Relaxed structures: AgP2F12

In a sheet of AgP2F12, one P atom in 6 was replaced by As or Sb. All runs used one cell of 45 atoms, in which the atoms and the in-plane lattice relaxed.

A sheet of AgP2F12, relaxed in r2SCAN:
45
Lattice="8.0637 4.6969 0 -7.2069 4.6281 0 0 0 19.8913" pbc="T T F"
F 0.654 2.159 6.603
F -1.463 6.81 6.603
F 3.628 6.833 6.603
F -5.699 4.017 7.149
F -0.608 4.04 7.149
F 4.482 4.063 7.149
F -1.207 1.972 7.932
P 0.104 2.854 7.876
F -3.323 6.623 7.932
F 1.767 6.646 7.932
P -2.013 7.505 7.876
P 3.078 7.528 7.876
F -3.634 3.671 8.091
F 1.456 3.694 8.091
F -0.661 8.345 8.091
F 0.85 1.667 8.877
F -1.267 6.318 8.877
F 3.823 6.341 8.877
F -0.384 3.536 9.405
F 4.706 3.559 9.405
F 2.589 8.21 9.405
Ag 0 0 9.946
Ag -2.117 4.651 9.946
Ag 2.973 4.674 9.946
F -1.733 1.115 10.486
F -3.849 5.766 10.486
F 1.241 5.789 10.486
F -2.967 2.984 11.014
F 2.124 3.007 11.014
F 0.007 7.658 11.014
F 1.517 0.98 11.8
F -0.599 5.631 11.8
F 4.491 5.654 11.8
P -2.221 1.797 12.015
P 2.869 1.82 12.015
F -0.91 2.679 11.959
F 4.18 2.702 11.959
P 0.753 6.471 12.015
F 2.063 7.353 11.959
F -3.625 5.262 12.742
F 1.465 5.285 12.742
F 6.555 5.308 12.742
F -2.771 2.492 13.288
F 2.319 2.515 13.288
F 0.203 7.166 13.288

A sheet of AgP2F12, relaxed in PBEsol:
45
Lattice="8.4819 4.7912 0 -7.5199 4.6168 0 0 0 19.8913" pbc="T T F"
F 0.633 2.134 6.637
F -1.553 6.809 6.637
F 3.781 6.867 6.637
F -5.935 4.012 7.101
F -0.602 4.07 7.101
F 4.732 4.128 7.101
F -1.259 2.031 7.948
P 0.075 2.89 7.884
F -3.445 6.706 7.948
F 1.889 6.764 7.948
P -2.111 7.565 7.884
P 3.223 7.623 7.884
F -3.888 3.643 8.103
F 1.446 3.701 8.103
F -0.74 8.376 8.103
F 0.79 1.707 8.946
F -1.396 6.382 8.946
F 3.938 6.44 8.946
F -5.758 3.571 9.393
F -0.424 3.629 9.393
F 4.91 3.688 9.393
Ag 0 0 9.946
Ag -2.186 4.675 9.946
Ag 3.148 4.733 9.946
F -3.948 5.721 10.498
F 1.386 5.779 10.498
F 6.72 5.837 10.498
F -2.976 2.968 10.945
F 2.358 3.027 10.945
F 0.172 7.701 10.945
F 1.702 1.032 11.789
F -0.484 5.707 11.789
F 4.849 5.765 11.789
F -0.927 2.644 11.944
F 4.407 2.702 11.944
F 2.221 7.377 11.944
P -2.261 1.785 12.008
P 3.073 1.843 12.008
P 0.887 6.518 12.008
F -3.77 5.28 12.79
F 1.564 5.338 12.79
F 6.897 5.396 12.79
F -2.819 2.541 13.255
F 2.515 2.599 13.255
F 0.329 7.274 13.255

As substituting for P in a sheet of AgP2F12, 1 in 6, relaxed in r2SCAN:
45
Lattice="8.08 4.7253 0 -7.2183 4.6548 0 0 0 19.8913" pbc="T T F"
F 0.781 2.093 6.436
F -1.469 6.853 6.627
F 3.634 6.856 6.625
F -0.64 4.127 6.962
F -5.7 4.017 7.175
F 4.496 4.083 7.172
F -1.285 1.883 7.812
As 0.118 2.856 7.782
P -2.02 7.549 7.901
P 3.091 7.552 7.9
F -3.331 6.667 7.95
F 1.774 6.682 7.961
F -3.637 3.667 8.112
F 1.561 3.773 8.069
F -0.66 8.374 8.122
F 0.874 1.612 8.905
F -1.278 6.347 8.899
F 3.83 6.368 8.897
F -0.454 3.595 9.38
F 4.712 3.569 9.424
F 2.606 8.242 9.435
Ag -2.151 4.71 9.972
Ag 2.972 4.696 9.969
Ag 0.875 9.353 9.966
F -1.697 1.142 10.474
F -3.878 5.817 10.504
F 1.232 5.824 10.516
F -2.959 3.001 10.991
F 2.102 3.027 11.044
F 0.006 7.708 11.024
F 1.506 0.996 11.829
F -0.611 5.687 11.823
F 4.539 5.695 11.785
F -0.902 2.722 11.943
P -2.2 1.823 11.999
P 2.851 1.846 12.038
F 4.16 2.73 11.978
P 0.749 6.513 12.032
F 2.063 7.391 11.973
F 6.606 5.374 12.731
F -3.643 5.315 12.758
F 1.452 5.331 12.772
F -2.76 2.517 13.269
F 2.306 2.534 13.317
F 0.202 7.224 13.299

As substituting for P in a sheet of AgP2F12, 1 in 6, relaxed in PBEsol:
45
Lattice="8.6004 4.7866 0 -7.6554 4.6678 0 0 0 19.8913" pbc="T T F"
F 0.755 2.085 6.487
F -1.667 6.875 6.688
F 3.71 6.871 6.682
F -0.573 4.226 6.887
F -6.063 4.061 7.141
F 4.787 4.169 7.122
F -1.376 2.041 7.809
As 0.086 2.942 7.79
P -2.211 7.66 7.924
P 3.199 7.66 7.927
F -3.556 6.819 8.002
F 1.84 6.847 8.032
F -4.01 3.657 8.11
F 1.577 3.793 8.102
F -0.826 8.447 8.132
F 0.759 1.69 8.994
F -1.51 6.477 9.003
F 3.899 6.481 8.994
F -5.854 3.653 9.439
F -0.501 3.769 9.356
F 4.959 3.757 9.418
Ag -2.267 4.74 9.961
Ag 3.154 4.731 9.966
Ag 0.962 9.426 9.97
F -4.061 5.701 10.52
F 1.36 5.72 10.54
F 6.846 5.795 10.467
F -2.956 2.947 10.873
F 0.207 7.697 10.934
F 2.419 2.985 10.957
F 1.74 1.016 11.833
F -0.511 5.744 11.821
F 4.979 5.767 11.77
F -0.905 2.631 11.875
F 4.476 2.637 11.931
F 2.251 7.319 11.942
P -2.246 1.786 11.965
P 3.125 1.809 12.025
P 0.889 6.508 12.025
F -3.865 5.295 12.816
F 1.519 5.326 12.841
F 7.027 5.404 12.77
F -2.79 2.577 13.195
F 2.599 2.593 13.268
F 0.357 7.317 13.251
